Relaxed structures from a DFT study of MoBr4 adsorbed on Mo/N-terminated β-Mo2N(001)

They can include metastable forms and reference structures, such as a clean host or a free molecule. Learned potentials proposed many of the starting structures, and made any amorphous part.

A slab (Br4Mo73N36, net moment 1.2 μB), relaxed in rev-vdW-DF2 with the first 72 atoms held:
113
Lattice="12.0037 0 0 -3.0009 9.0027 0 0 0 25" pbc="T T F"
Mo 1.511 1.5 6
Mo 7.512 1.5 6
Mo -1.49 4.501 6
Mo 4.511 4.501 6
Mo 1.51 7.502 6
Mo 7.512 7.502 6
N 0.01 0 6.094
N 6.012 0 6.094
N 3.011 3.001 6.094
N 9.013 3.001 6.094
N 0.01 6.002 6.094
N 6.012 6.002 6.094
Mo 4.511 1.5 6.188
Mo 10.513 1.5 6.188
Mo 1.511 4.501 6.188
Mo 7.512 4.501 6.188
Mo -1.49 7.502 6.188
Mo 4.511 7.502 6.188
Mo 3.011 0 7.997
Mo 9.013 0 7.997
Mo 0.01 3.001 7.997
Mo 6.012 3.001 7.997
Mo 3.011 6.002 7.997
Mo 9.013 6.002 7.997
N 1.511 1.5 8.091
N 7.512 1.5 8.091
N -1.49 4.501 8.091
N 4.511 4.501 8.091
N 1.51 7.502 8.091
N 7.512 7.502 8.091
Mo 0.01 0 8.185
Mo 6.012 0 8.185
Mo 3.011 3.001 8.185
Mo 9.013 3.001 8.185
Mo 0.01 6.002 8.185
Mo 6.012 6.002 8.185
Mo 4.511 1.5 9.993
Mo 10.513 1.5 9.993
Mo 1.511 4.501 9.993
Mo 7.512 4.501 9.993
Mo -1.49 7.502 9.993
Mo 4.511 7.502 9.993
N 3.011 0 10.088
N 9.013 0 10.088
N 0.01 3.001 10.088
N 6.012 3.001 10.088
N 3.011 6.002 10.088
N 9.013 6.002 10.088
Mo 1.511 1.5 10.182
Mo 7.512 1.5 10.182
Mo -1.49 4.501 10.182
Mo 4.511 4.501 10.182
Mo 1.51 7.502 10.182
Mo 7.512 7.502 10.182
Mo 0.01 0 11.99
Mo 6.012 0 11.99
Mo 3.011 3.001 11.99
Mo 9.013 3.001 11.99
Mo 0.01 6.002 11.99
Mo 6.012 6.002 11.99
N 4.511 1.5 12.084
N 10.513 1.5 12.084
N 1.511 4.501 12.084
N 7.512 4.501 12.084
N -1.49 7.502 12.084
N 4.511 7.502 12.084
Mo 3.011 0 12.178
Mo 9.013 0 12.178
Mo 0.01 3.001 12.178
Mo 6.012 3.001 12.178
Mo 3.011 6.002 12.178
Mo 9.013 6.002 12.178
N 6.006 0.008 14.047
N 9.027 2.991 14.049
N 6.017 5.995 14.048
N 0.012 -0.001 14.053
Mo 7.51 1.478 14.135
N 2.996 3.011 14.05
Mo 4.515 4.525 14.142
N 0.008 6.003 14.055
Mo 1.526 7.513 14.139
Mo 7.496 7.495 14.132
Mo 1.504 1.5 14.164
Mo -1.486 4.5 14.164
Mo 4.513 7.504 14.237
Mo 4.51 1.521 14.257
Mo 10.54 1.52 14.252
Mo 1.482 4.481 14.253
Mo 7.512 4.479 14.257
Mo -1.488 7.504 14.268
Mo 3.001 0.002 15.975
Mo 0.01 3.002 15.967
Mo 3.002 2.973 16.041
Mo 6.012 3 15.965
Mo 9.021 3.028 16.041
Mo 9.021 6 15.972
Mo 0.04 0.013 16.05
Mo -0.022 5.988 16.052
Mo 3.03 6.033 16.068
Mo 5.954 6.04 16.123
Mo 3.06 8.953 16.123
Mo 5.992 8.971 16.062
N 7.514 1.546 16.228
N 4.506 4.451 16.236
N 1.445 7.516 16.227
N 7.573 7.485 16.218
N 1.499 1.514 16.359
N -1.481 4.487 16.359
Mo 4.51 7.5 18.154
Br 5.729 0.298 18.696
Br 9.304 0.271 18.651
Br 2.719 5.729 18.657
Br 6.295 5.701 18.696

A slab (Br4Mo73N36, net moment 0.9 μB), relaxed in rev-vdW-DF2 with the first 72 atoms held:
113
Lattice="12.0037 0 0 -3.0009 9.0027 0 0 0 25" pbc="T T F"
Mo 1.511 1.5 6
Mo 7.512 1.5 6
Mo -1.49 4.501 6
Mo 4.511 4.501 6
Mo 1.51 7.502 6
Mo 7.512 7.502 6
N 0.01 0 6.094
N 6.012 0 6.094
N 3.011 3.001 6.094
N 9.013 3.001 6.094
N 0.01 6.002 6.094
N 6.012 6.002 6.094
Mo 4.511 1.5 6.188
Mo 10.513 1.5 6.188
Mo 1.511 4.501 6.188
Mo 7.512 4.501 6.188
Mo -1.49 7.502 6.188
Mo 4.511 7.502 6.188
Mo 3.011 0 7.997
Mo 9.013 0 7.997
Mo 0.01 3.001 7.997
Mo 6.012 3.001 7.997
Mo 3.011 6.002 7.997
Mo 9.013 6.002 7.997
N 1.511 1.5 8.091
N 7.512 1.5 8.091
N -1.49 4.501 8.091
N 4.511 4.501 8.091
N 1.51 7.502 8.091
N 7.512 7.502 8.091
Mo 0.01 0 8.185
Mo 6.012 0 8.185
Mo 3.011 3.001 8.185
Mo 9.013 3.001 8.185
Mo 0.01 6.002 8.185
Mo 6.012 6.002 8.185
Mo 4.511 1.5 9.993
Mo 10.513 1.5 9.993
Mo 1.511 4.501 9.993
Mo 7.512 4.501 9.993
Mo -1.49 7.502 9.993
Mo 4.511 7.502 9.993
N 3.011 0 10.088
N 9.013 0 10.088
N 0.01 3.001 10.088
N 6.012 3.001 10.088
N 3.011 6.002 10.088
N 9.013 6.002 10.088
Mo 1.511 1.5 10.182
Mo 7.512 1.5 10.182
Mo -1.49 4.501 10.182
Mo 4.511 4.501 10.182
Mo 1.51 7.502 10.182
Mo 7.512 7.502 10.182
Mo 0.01 0 11.99
Mo 6.012 0 11.99
Mo 3.011 3.001 11.99
Mo 9.013 3.001 11.99
Mo 0.01 6.002 11.99
Mo 6.012 6.002 11.99
N 4.511 1.5 12.084
N 10.513 1.5 12.084
N 1.511 4.501 12.084
N 7.512 4.501 12.084
N -1.49 7.502 12.084
N 4.511 7.502 12.084
Mo 3.011 0 12.178
Mo 9.013 0 12.178
Mo 0.01 3.001 12.178
Mo 6.012 3.001 12.178
Mo 3.011 6.002 12.178
Mo 9.013 6.002 12.178
N 6.01 0.006 14.035
Mo 7.544 1.462 13.965
N 3.018 3.004 14.034
N 9.005 2.998 14.034
Mo 4.48 4.539 13.964
N 6.013 5.995 14.035
N 0.009 6.003 14.079
N -2.99 9.001 14.079
Mo 1.542 1.516 14.19
Mo 10.481 4.486 14.189
Mo 1.517 7.545 14.192
Mo 7.505 7.459 14.192
Mo 4.447 1.439 14.252
Mo 10.5 1.502 14.27
Mo 1.522 4.497 14.271
Mo 7.576 4.562 14.252
Mo -1.491 7.502 14.276
Mo 4.51 7.501 14.283
Mo 9.017 0.009 15.943
Mo 3.008 5.993 15.943
N 7.565 1.447 16.036
Mo 0.01 3.001 15.972
N 4.458 4.553 16.035
Mo 9.05 6.026 15.988
Mo -0.027 8.978 15.989
Mo 11.984 0.021 16.062
Mo 2.995 2.935 16.107
Mo 6.011 3.002 16.133
Mo 9.026 3.064 16.106
Mo 0.039 5.981 16.062
Mo 6.07 6.016 16.107
Mo 2.953 8.987 16.107
N 1.473 1.48 16.348
N -1.454 4.521 16.347
N 1.473 7.494 16.35
N 7.549 7.51 16.35
Mo 6.013 3.002 18.355
Br 6.042 0.4 18.722
Br 3.419 2.97 18.727
Br 8.605 3.031 18.727
Br 5.984 5.602 18.723
